Relaxed structures from a DFT study of interstitial C at the Σ9 (221)[1-10] symmetric tilt grain boundary in fluorite CoSi2

They can include metastable forms and reference structures, such as a clean host or a free molecule. Learned potentials proposed many of the starting structures, and made any amorphous part.

A periodic cell (CCo84Si168), relaxed in r2SCAN with the first 42 atoms held:
253
Lattice="11.276 0 0 0 11.276 0 0 0 24.9794" pbc="T T T"
Si 0.94 6.16 0.242
Si 4.698 6.16 0.242
Si 8.457 6.16 0.242
Co 2.819 4.987 0.597
Co 6.578 4.987 0.597
Co 10.336 4.987 0.597
Si 0.94 3.656 0.816
Si 4.698 3.656 0.816
Si 8.457 3.656 0.816
Si 2.819 9.243 1.074
Si 6.578 9.243 1.074
Si 10.336 9.243 1.074
Co 0.94 8.095 1.354
Co 4.698 8.095 1.354
Co 8.457 8.095 1.354
Si 2.819 6.859 1.876
Si 6.578 6.859 1.876
Si 10.336 6.859 1.876
Si 0.94 1.265 1.994
Si 4.698 1.265 1.994
Si 8.457 1.265 1.994
Si 0.94 6.903 22.986
Si 4.698 6.903 22.986
Si 8.457 6.903 22.986
Si 2.819 1.221 23.104
Si 6.578 1.221 23.104
Si 10.336 1.221 23.104
Co 0.94 2.457 23.626
Co 4.698 2.457 23.626
Co 8.457 2.457 23.626
Si 2.819 3.605 23.905
Si 6.578 3.605 23.905
Si 10.336 3.605 23.905
Si 0.94 9.294 24.164
Si 4.698 9.294 24.164
Si 8.457 9.294 24.164
Co 2.819 10.625 24.382
Co 6.578 10.625 24.382
Co 10.336 10.625 24.382
Si 0.94 0.522 24.738
Si 4.698 0.522 24.738
Si 8.457 0.522 24.738
Co 2.82 0.003 2.09
Co 6.577 0.003 2.104
Co 10.338 0.003 2.104
Si 2.819 4.381 2.742
Si 6.58 4.382 2.745
Si 10.334 4.382 2.745
Si 0.939 9.983 2.711
Si 4.7 9.982 2.711
Si 8.458 9.983 2.714
Co 0.938 3.135 3.103
Co 4.701 3.135 3.103
Co 8.457 3.135 3.11
Si 2.82 1.872 3.55
Si 6.581 1.869 3.573
Si 10.335 1.869 3.574
Si 0.939 7.496 3.61
Si 4.7 7.496 3.611
Si 8.458 7.5 3.613
Co 2.82 6.263 4.07
Co 6.581 6.266 4.07
Co 10.334 6.266 4.07
Si 2.822 10.649 4.39
Si 6.581 10.659 4.409
Si 10.339 10.66 4.409
Si 0.937 5.006 4.481
Si 4.703 5.005 4.481
Si 8.458 5 4.499
Co 0.944 9.407 4.875
Co 4.702 9.407 4.876
Co 8.461 9.413 4.881
Si 0.936 2.518 5.34
Si 4.711 2.518 5.34
Si 8.462 2.521 5.355
Si 2.823 8.15 5.38
Si 6.583 8.153 5.381
Si 10.339 8.152 5.38
Co 2.824 1.244 5.718
Co 6.586 1.255 5.764
Co 10.339 1.254 5.764
Si 8.463 0.001 6.22
Si 0.943 11.273 6.207
Si 4.707 11.274 6.207
Si 2.825 5.638 6.267
Si 6.594 5.634 6.264
Si 10.332 5.635 6.263
Co 0.934 4.386 6.698
Co 4.716 4.385 6.698
Co 8.463 4.373 6.725
Si 2.825 3.133 7.011
Si 6.585 3.111 7.131
Si 10.344 3.111 7.131
Si 0.946 8.753 7.09
Si 4.708 8.753 7.09
Si 8.465 8.764 7.098
Co 2.827 7.504 7.604
Co 6.587 7.503 7.594
Co 10.345 7.503 7.594
Si 2.83 0.575 7.918
Si 6.591 0.631 7.987
Si 10.345 0.631 7.987
Si 0.95 6.249 8.061
Si 4.707 6.25 8.06
Si 8.467 6.253 8.067
Co 0.949 10.631 8.406
Co 4.713 10.631 8.406
Co 8.469 10.647 8.417
Si 0.952 3.76 8.887
Si 4.71 3.76 8.887
Si 8.468 3.763 8.917
Si 2.831 9.408 8.88
Si 6.594 9.409 8.871
Si 10.345 9.409 8.87
Co 2.832 2.472 9.168
Co 6.585 2.502 9.391
Co 10.353 2.502 9.39
Si 0.954 1.248 9.702
Si 4.709 1.248 9.702
Si 8.47 1.254 9.742
Si 2.83 6.915 9.779
Si 6.589 6.925 9.763
Si 10.348 6.926 9.763
Co 0.954 5.643 10.339
Co 4.706 5.644 10.336
Co 8.468 5.644 10.352
Si 2.831 4.333 10.465
Si 6.586 4.391 10.489
Si 10.351 4.391 10.488
Si 0.952 10.043 10.608
Si 4.714 10.042 10.608
Si 8.471 10.052 10.616
Co 2.833 8.815 11.144
Co 6.595 8.812 11.13
Co 10.349 8.813 11.13
Si 2.833 1.796 11.361
Si 0.952 7.658 11.416
Si 4.715 7.657 11.415
Si 8.472 7.66 11.403
Si 6.583 1.988 11.691
Si 10.358 1.989 11.69
Co 0.96 0.642 11.885
Co 4.705 0.641 11.886
Co 8.471 0.656 11.894
C 2.833 3.456 12.123
Si 6.595 10.751 12.24
Si 10.346 10.751 12.241
Si 2.832 10.734 12.285
Si 6.587 5.098 12.731
Si 10.368 5.098 12.73
Si 2.837 5.178 12.833
Co 0.961 6.295 13.111
Co 4.714 6.294 13.11
Co 8.476 6.273 13.076
Si 6.604 7.618 13.298
Si 10.345 7.619 13.299
Si 2.837 7.678 13.302
Si 0.959 2.019 13.585
Si 4.711 2.019 13.585
Si 8.474 2.035 13.573
Co 6.58 3.179 13.866
Co 10.368 3.18 13.866
Co 2.835 3.242 13.999
Si 0.92 4.445 14.436
Si 4.75 4.444 14.434
Si 8.473 4.409 14.368
Si 2.835 10.002 14.517
Si 6.59 10.014 14.478
Si 10.354 10.014 14.479
Co 0.968 11.266 14.595
Co 4.7 11.267 14.597
Co 8.472 11.274 14.604
Si 2.833 1.309 15.234
Si 6.588 1.285 15.214
Si 10.356 1.285 15.213
Si 8.473 6.889 15.226
Si 0.95 6.897 15.267
Si 4.719 6.897 15.265
Co 2.834 8.132 15.62
Co 6.597 8.142 15.597
Co 10.345 8.142 15.598
Si 6.596 3.778 16.127
Si 10.347 3.778 16.128
Si 0.947 9.404 16.073
Si 4.718 9.403 16.073
Si 8.47 9.407 16.065
Si 2.832 3.801 16.206
Co 0.938 5.027 16.616
Co 4.726 5.027 16.614
Co 8.47 5.012 16.566
Si 0.952 0.613 16.912
Si 4.71 0.613 16.913
Si 8.469 0.612 16.906
Si 2.831 6.279 17.014
Si 6.604 6.285 17.005
Si 10.334 6.285 17.006
Co 2.829 1.852 17.412
Co 6.59 1.86 17.383
Co 10.345 1.86 17.383
Si 6.591 8.751 17.848
Si 10.342 8.751 17.848
Si 0.945 3.117 17.897
Si 4.712 3.117 17.897
Si 8.467 3.124 17.886
Si 2.829 8.751 17.862
Co 0.946 10.014 18.258
Co 4.709 10.014 18.258
Co 8.465 10.017 18.255
Si 2.826 11.258 18.726
Si 6.586 11.268 18.718
Si 10.342 11.269 18.718
Si 8.465 5.646 18.764
Si 0.943 5.656 18.797
Si 4.71 5.656 18.796
Co 2.826 6.902 19.234
Co 6.59 6.904 19.227
Co 10.337 6.904 19.228
Si 2.825 2.519 19.617
Si 6.586 2.514 19.599
Si 10.341 2.514 19.6
Si 0.942 8.167 19.632
Si 4.708 8.166 19.632
Si 8.463 8.171 19.631
Co 0.943 3.775 20.108
Co 4.706 3.775 20.108
Co 8.462 3.776 20.099
Si 0.942 10.64 20.482
Si 4.703 10.64 20.482
Si 8.46 10.642 20.48
Si 2.823 5.025 20.58
Si 6.585 5.027 20.576
Si 10.337 5.027 20.576
Co 2.822 0.624 20.912
Co 6.581 0.627 20.91
Co 10.339 0.627 20.91
Si 0.941 1.857 21.37
Si 4.701 1.857 21.37
Si 8.459 1.86 21.366
Si 2.821 7.514 21.416
Si 6.582 7.513 21.412
Si 10.337 7.513 21.413
Co 0.941 8.775 21.875
Co 4.701 8.775 21.875
Co 8.458 8.777 21.875
Si 2.82 10.02 22.236
Si 6.579 10.022 22.235
Si 10.337 10.021 22.235
Si 0.94 4.346 22.271
Si 4.702 4.346 22.271
Si 8.459 4.346 22.267
Co 2.82 5.642 22.88
Co 6.578 5.643 22.88
Co 10.338 5.643 22.88

A periodic cell (CCo84Si168), relaxed in r2SCAN with the first 42 atoms held:
253
Lattice="11.276 0 0 0 11.276 0 0 0 24.9794" pbc="T T T"
Si 0.94 6.16 0.242
Si 4.698 6.16 0.242
Si 8.457 6.16 0.242
Co 2.819 4.987 0.597
Co 6.578 4.987 0.597
Co 10.336 4.987 0.597
Si 0.94 3.656 0.816
Si 4.698 3.656 0.816
Si 8.457 3.656 0.816
Si 2.819 9.243 1.074
Si 6.578 9.243 1.074
Si 10.336 9.243 1.074
Co 0.94 8.095 1.354
Co 4.698 8.095 1.354
Co 8.457 8.095 1.354
Si 2.819 6.859 1.876
Si 6.578 6.859 1.876
Si 10.336 6.859 1.876
Si 0.94 1.265 1.994
Si 4.698 1.265 1.994
Si 8.457 1.265 1.994
Si 0.94 6.903 22.986
Si 4.698 6.903 22.986
Si 8.457 6.903 22.986
Si 2.819 1.221 23.104
Si 6.578 1.221 23.104
Si 10.336 1.221 23.104
Co 0.94 2.457 23.626
Co 4.698 2.457 23.626
Co 8.457 2.457 23.626
Si 2.819 3.605 23.905
Si 6.578 3.605 23.905
Si 10.336 3.605 23.905
Si 0.94 9.294 24.164
Si 4.698 9.294 24.164
Si 8.457 9.294 24.164
Co 2.819 10.625 24.382
Co 6.578 10.625 24.382
Co 10.336 10.625 24.382
Si 0.94 0.522 24.738
Si 4.698 0.522 24.738
Si 8.457 0.522 24.738
Co 2.818 0.002 2.097
Co 6.576 0.001 2.103
Co 10.335 0.002 2.101
Si 2.812 4.375 2.743
Si 6.572 4.375 2.742
Si 10.329 4.376 2.744
Si 0.936 9.98 2.711
Si 4.694 9.981 2.71
Si 8.454 9.981 2.711
Co 0.933 3.133 3.107
Co 4.694 3.131 3.107
Co 8.451 3.131 3.108
Si 2.813 1.869 3.566
Si 6.573 1.867 3.572
Si 10.332 1.867 3.571
Si 0.931 7.486 3.61
Si 4.69 7.485 3.608
Si 8.449 7.487 3.61
Co 2.811 6.252 4.069
Co 6.569 6.253 4.066
Co 10.326 6.255 4.068
Si 6.569 10.65 4.404
Si 2.808 10.651 4.4
Si 10.328 10.651 4.404
Si 0.929 4.992 4.502
Si 4.689 4.991 4.5
Si 8.448 4.991 4.502
Co 0.931 9.4 4.875
Co 4.686 9.399 4.872
Co 8.449 9.401 4.875
Si 0.925 2.512 5.349
Si 4.687 2.509 5.349
Si 8.446 2.51 5.35
Si 2.806 8.136 5.376
Si 6.567 8.142 5.367
Si 10.326 8.138 5.377
Co 2.804 1.247 5.747
Co 6.566 1.244 5.757
Co 10.325 1.246 5.755
Si 6.564 5.596 6.25
Si 0.927 11.268 6.203
Si 4.683 11.272 6.189
Si 8.448 11.269 6.203
Si 2.803 5.601 6.258
Si 10.319 5.607 6.257
Co 0.919 4.354 6.727
Co 4.687 4.351 6.724
Co 8.441 4.352 6.726
Si 2.803 3.093 7.124
Si 6.566 3.086 7.143
Si 10.318 3.087 7.14
Si 0.922 8.735 7.083
Si 4.678 8.728 7.078
Si 8.442 8.736 7.084
Co 2.797 7.468 7.588
Co 6.56 7.463 7.568
Co 10.321 7.473 7.589
Si 2.795 0.618 7.964
Si 6.56 0.615 7.98
Si 10.318 0.616 7.975
Si 0.919 6.222 8.072
Si 4.677 6.221 8.065
Si 8.442 6.224 8.066
Co 0.918 10.629 8.391
Co 4.674 10.633 8.373
Co 8.438 10.633 8.394
Si 2.791 9.386 8.83
Si 6.549 9.392 8.796
Si 10.322 9.392 8.836
Si 0.909 3.735 8.915
Si 4.686 3.73 8.911
Si 8.437 3.733 8.914
Co 2.8 2.475 9.365
Co 6.574 2.455 9.405
Co 10.306 2.458 9.395
Si 0.927 1.226 9.717
Si 4.671 1.223 9.714
Si 6.55 6.867 9.729
Si 8.444 1.201 9.78
Si 2.792 6.888 9.753
Si 10.312 6.889 9.753
Co 0.91 5.595 10.391
Co 4.667 5.588 10.381
Co 8.433 5.599 10.378
Si 2.791 4.335 10.494
Si 6.555 4.338 10.504
Si 10.306 4.331 10.508
Si 4.61 10.008 10.534
Si 8.438 9.994 10.546
Si 0.931 10.028 10.578
Co 6.527 8.772 11.002
Co 2.786 8.781 11.092
Co 10.309 8.789 11.08
Si 0.909 7.644 11.384
Si 4.667 7.635 11.375
Si 8.419 7.651 11.376
Si 6.561 1.946 11.681
Si 10.31 1.913 11.675
Si 2.807 1.969 11.672
Co 0.936 0.642 11.87
Co 4.654 0.615 11.867
Co 8.454 0.512 12.011
Si 6.404 10.64 12.086
Si 2.777 10.704 12.231
Si 10.438 10.661 12.234
Si 2.863 5.128 12.713
Si 6.623 5.128 12.721
Si 10.384 5.134 12.72
Co 0.981 6.305 13.085
Co 4.737 6.297 13.082
Co 8.496 6.306 13.076
Si 2.852 7.641 13.287
Si 6.605 7.629 13.275
Si 10.361 7.635 13.295
C 7.766 10.724 13.306
Si 0.987 2.044 13.538
Si 4.727 2.013 13.549
Si 8.504 2.086 13.568
Co 2.86 3.195 13.825
Co 6.613 3.168 13.805
Co 10.376 3.188 13.82
Si 0.979 4.427 14.354
Si 4.742 4.418 14.352
Si 8.491 4.441 14.355
Si 2.889 10.045 14.486
Si 10.438 10.046 14.516
Co 1.014 0.04 14.611
Si 6.583 10.063 14.555
Co 4.752 0.031 14.682
Co 8.587 0.075 14.747
Si 2.866 1.321 15.215
Si 6.61 1.339 15.239
Si 10.433 1.34 15.247
Si 0.975 6.908 15.231
Si 4.746 6.911 15.229
Si 8.498 6.91 15.227
Co 2.855 8.15 15.591
Co 6.627 8.181 15.586
Co 10.37 8.159 15.593
Si 2.86 3.793 16.093
Si 6.612 3.795 16.093
Si 10.373 3.798 16.097
Si 0.994 9.422 16.064
Si 4.71 9.401 16.1
Si 8.513 9.405 16.135
Co 0.976 5.024 16.553
Co 4.738 5.027 16.551
Co 8.489 5.026 16.551
Si 0.987 0.636 16.922
Si 4.734 0.637 16.943
Si 8.51 0.663 17.003
Si 2.854 6.286 16.986
Si 6.611 6.295 16.984
Si 10.369 6.288 16.988
Co 2.856 1.892 17.386
Co 6.612 1.897 17.398
Co 10.397 1.91 17.411
Si 2.849 8.759 17.85
Si 0.987 3.159 17.892
Si 4.729 3.153 17.884
Si 8.497 3.156 17.89
Si 6.607 8.763 17.857
Si 10.37 8.761 17.855
Co 0.971 10.027 18.254
Co 4.726 10.025 18.27
Co 8.486 10.027 18.291
Si 2.846 0.01 18.715
Si 6.601 0.008 18.718
Si 10.373 0.013 18.72
Si 0.966 5.652 18.754
Si 4.724 5.652 18.752
Si 8.482 5.652 18.752
Co 2.843 6.904 19.213
Co 6.601 6.904 19.214
Co 10.36 6.903 19.216
Si 2.841 2.528 19.602
Si 6.597 2.534 19.61
Si 10.361 2.534 19.616
Si 0.962 8.171 19.625
Si 4.719 8.167 19.63
Si 8.481 8.166 19.637
Co 0.962 3.791 20.106
Co 4.715 3.79 20.102
Co 8.476 3.788 20.105
Si 0.955 10.646 20.48
Si 4.711 10.648 20.489
Si 8.472 10.65 20.502
Si 2.836 5.037 20.573
Si 6.593 5.035 20.572
Si 10.353 5.035 20.574
Co 2.83 0.636 20.908
Co 6.588 0.638 20.911
Co 10.352 0.636 20.912
Si 0.953 1.87 21.367
Si 4.707 1.871 21.366
Si 8.468 1.869 21.367
Si 2.827 7.513 21.405
Si 6.586 7.513 21.406
Si 10.345 7.514 21.407
Co 0.948 8.776 21.869
Co 4.706 8.776 21.873
Co 8.464 8.775 21.877
Si 2.827 10.025 22.232
Si 6.584 10.025 22.233
Si 10.345 10.024 22.233
Si 0.947 4.351 22.271
Si 4.704 4.35 22.269
Si 8.463 4.351 22.27
Co 2.823 5.645 22.881
Co 6.58 5.644 22.879
Co 10.34 5.644 22.88

A periodic cell (CCo84Si168), relaxed in r2SCAN with the first 42 atoms held:
253
Lattice="11.276 0 0 0 11.276 0 0 0 24.9794" pbc="T T T"
Si 0.94 6.16 0.242
Si 4.698 6.16 0.242
Si 8.457 6.16 0.242
Co 2.819 4.987 0.597
Co 6.578 4.987 0.597
Co 10.336 4.987 0.597
Si 0.94 3.656 0.816
Si 4.698 3.656 0.816
Si 8.457 3.656 0.816
Si 2.819 9.243 1.074
Si 6.578 9.243 1.074
Si 10.336 9.243 1.074
Co 0.94 8.095 1.354
Co 4.698 8.095 1.354
Co 8.457 8.095 1.354
Si 2.819 6.859 1.876
Si 6.578 6.859 1.876
Si 10.336 6.859 1.876
Si 0.94 1.265 1.994
Si 4.698 1.265 1.994
Si 8.457 1.265 1.994
Si 0.94 6.903 22.986
Si 4.698 6.903 22.986
Si 8.457 6.903 22.986
Si 2.819 1.221 23.104
Si 6.578 1.221 23.104
Si 10.336 1.221 23.104
Co 0.94 2.457 23.626
Co 4.698 2.457 23.626
Co 8.457 2.457 23.626
Si 2.819 3.605 23.905
Si 6.578 3.605 23.905
Si 10.336 3.605 23.905
Si 0.94 9.294 24.164
Si 4.698 9.294 24.164
Si 8.457 9.294 24.164
Co 2.819 10.625 24.382
Co 6.578 10.625 24.382
Co 10.336 10.625 24.382
Si 0.94 0.522 24.738
Si 4.698 0.522 24.738
Si 8.457 0.522 24.738
Co 2.819 0.005 2.099
Co 6.576 0.007 2.097
Co 10.334 0.006 2.098
Si 2.814 4.387 2.748
Si 6.572 4.388 2.749
Si 10.329 4.387 2.748
Si 0.936 9.989 2.709
Si 4.695 9.988 2.71
Si 8.452 9.989 2.708
Co 0.935 3.137 3.102
Co 4.693 3.137 3.107
Co 8.451 3.137 3.11
Si 2.814 1.875 3.572
Si 6.574 1.875 3.573
Si 10.332 1.875 3.571
Si 0.932 7.508 3.612
Si 4.692 7.509 3.614
Si 8.447 7.509 3.613
Co 2.813 6.276 4.069
Co 6.57 6.274 4.071
Co 10.325 6.274 4.067
Si 2.811 10.673 4.407
Si 6.568 10.675 4.406
Si 10.327 10.672 4.406
Si 0.929 5.012 4.474
Si 4.691 5.01 4.488
Si 8.447 5.008 4.496
Co 0.931 9.427 4.873
Co 4.69 9.428 4.876
Co 8.443 9.43 4.872
Si 0.928 2.527 5.344
Si 4.689 2.529 5.351
Si 8.447 2.533 5.356
Si 2.811 8.172 5.368
Si 6.566 8.167 5.376
Si 10.322 8.174 5.361
Co 2.809 1.266 5.765
Co 6.567 1.266 5.766
Co 10.326 1.264 5.763
Si 0.93 0.013 6.225
Si 4.688 0.014 6.225
Si 8.446 0.014 6.223
Si 2.81 5.646 6.261
Si 6.565 5.648 6.264
Si 10.314 5.652 6.26
Co 0.926 4.389 6.687
Co 4.686 4.388 6.709
Co 8.442 4.39 6.724
Si 2.807 3.126 7.119
Si 6.566 3.122 7.126
Si 10.32 3.124 7.121
Si 0.918 8.794 7.088
Si 4.685 8.791 7.093
Si 8.427 8.797 7.087
Co 2.804 7.535 7.579
Co 6.559 7.531 7.591
Co 10.295 7.549 7.565
Si 6.565 0.647 7.994
Si 2.809 0.656 7.995
Si 10.326 0.65 7.992
Si 0.907 6.303 7.972
Si 4.684 6.276 8.036
Si 8.431 6.276 8.054
Co 0.933 10.663 8.427
Co 4.683 10.665 8.427
Co 8.446 10.662 8.424
Si 0.907 3.766 8.843
Si 4.71 3.763 8.879
Si 8.427 3.784 8.914
Si 2.81 9.432 8.883
Si 6.563 9.43 8.883
Si 10.326 9.435 8.879
Co 2.795 2.543 9.392
Co 6.568 2.512 9.386
Co 10.327 2.522 9.385
Si 0.925 1.271 9.75
Si 4.678 1.273 9.747
Si 8.448 1.27 9.745
Si 2.812 6.976 9.738
Si 10.265 6.978 9.729
Si 6.555 6.959 9.761
Co 0.834 5.714 10.225
Co 4.669 5.669 10.297
Si 2.837 4.426 10.423
Co 8.407 5.68 10.364
Si 6.534 4.408 10.49
Si 10.26 4.41 10.461
Si 0.934 10.078 10.623
Si 4.683 10.055 10.625
Si 8.446 10.064 10.622
Co 2.812 8.804 11.171
Co 6.566 8.832 11.15
Co 10.325 8.826 11.155
Si 0.921 7.722 11.408
Si 4.699 7.652 11.428
Si 8.439 7.682 11.438
Si 2.821 1.991 11.704
Si 6.574 2.001 11.691
Si 10.341 1.997 11.684
C 1.653 5.091 11.67
Co 0.932 0.668 11.902
Co 4.69 0.659 11.896
Co 8.446 0.665 11.893
Si 2.806 10.765 12.255
Si 6.565 10.766 12.263
Si 10.321 10.771 12.256
Si 10.263 5.024 12.742
Si 6.648 5.067 12.744
Si 3.019 5.003 12.888
Co 0.97 6.154 12.97
Co 4.769 6.253 13.11
Co 8.488 6.281 13.107
Si 2.861 7.585 13.298
Si 6.615 7.607 13.305
Si 10.388 7.553 13.302
Si 1.005 2.013 13.601
Si 4.756 1.997 13.602
Si 8.515 2.006 13.592
Co 6.638 3.144 13.882
Co 10.391 3.152 13.896
Co 2.897 3.135 13.974
Si 0.985 4.357 14.431
Si 4.812 4.371 14.441
Si 8.492 4.391 14.398
Si 2.866 9.975 14.474
Si 6.63 9.974 14.483
Si 10.39 9.969 14.469
Co 0.987 11.238 14.601
Co 4.752 11.226 14.597
Co 8.51 11.233 14.588
Si 2.869 1.23 15.248
Si 6.627 1.251 15.224
Si 10.383 1.251 15.225
Si 0.977 6.84 15.198
Si 4.751 6.862 15.262
Si 8.494 6.865 15.259
Co 2.847 8.093 15.574
Co 6.62 8.113 15.611
Co 10.389 8.096 15.583
Si 6.629 3.749 16.146
Si 10.374 3.755 16.141
Si 0.981 9.371 16.065
Si 4.732 9.368 16.068
Si 8.508 9.373 16.064
Si 2.87 3.755 16.18
Co 0.981 4.995 16.585
Co 4.746 4.995 16.603
Co 8.5 4.991 16.586
Si 0.975 0.585 16.913
Si 4.739 0.582 16.913
Si 8.497 0.584 16.906
Si 2.858 6.253 17
Si 6.623 6.256 17.015
Si 10.376 6.254 17.005
Co 2.854 1.825 17.41
Co 6.617 1.83 17.39
Co 10.369 1.835 17.389
Si 2.847 8.724 17.835
Si 10.37 8.725 17.837
Si 0.971 3.098 17.895
Si 4.735 3.091 17.9
Si 8.492 3.097 17.895
Si 6.609 8.731 17.852
Co 0.968 9.99 18.253
Co 4.723 9.989 18.254
Co 8.491 9.992 18.252
Si 2.844 11.235 18.729
Si 6.605 11.239 18.721
Si 10.365 11.245 18.722
Si 0.962 5.632 18.774
Si 4.726 5.635 18.787
Si 8.483 5.631 18.773
Co 2.842 6.883 19.222
Co 6.604 6.886 19.231
Co 10.359 6.885 19.224
Si 2.84 2.504 19.612
Si 6.6 2.498 19.602
Si 10.356 2.501 19.602
Si 0.96 8.149 19.631
Si 4.719 8.148 19.631
Si 8.481 8.15 19.633
Co 0.957 3.763 20.104
Co 4.72 3.761 20.107
Co 8.474 3.762 20.103
Si 0.953 10.628 20.476
Si 4.712 10.628 20.477
Si 8.472 10.63 20.476
Si 2.834 5.013 20.576
Si 6.595 5.014 20.579
Si 10.351 5.014 20.576
Co 2.831 0.615 20.913
Co 6.59 0.614 20.91
Co 10.35 0.617 20.911
Si 0.95 1.848 21.369
Si 4.71 1.846 21.371
Si 8.468 1.847 21.369
Si 2.827 7.505 21.407
Si 6.587 7.506 21.412
Si 10.344 7.505 21.407
Co 0.947 8.77 21.872
Co 4.705 8.769 21.873
Co 8.465 8.771 21.873
Si 2.825 10.012 22.238
Si 6.585 10.012 22.238
Si 10.344 10.014 22.237
Si 0.945 4.343 22.268
Si 4.705 4.343 22.269
Si 8.463 4.342 22.268
Co 2.822 5.639 22.877
Co 6.58 5.641 22.882
Co 10.339 5.64 22.878
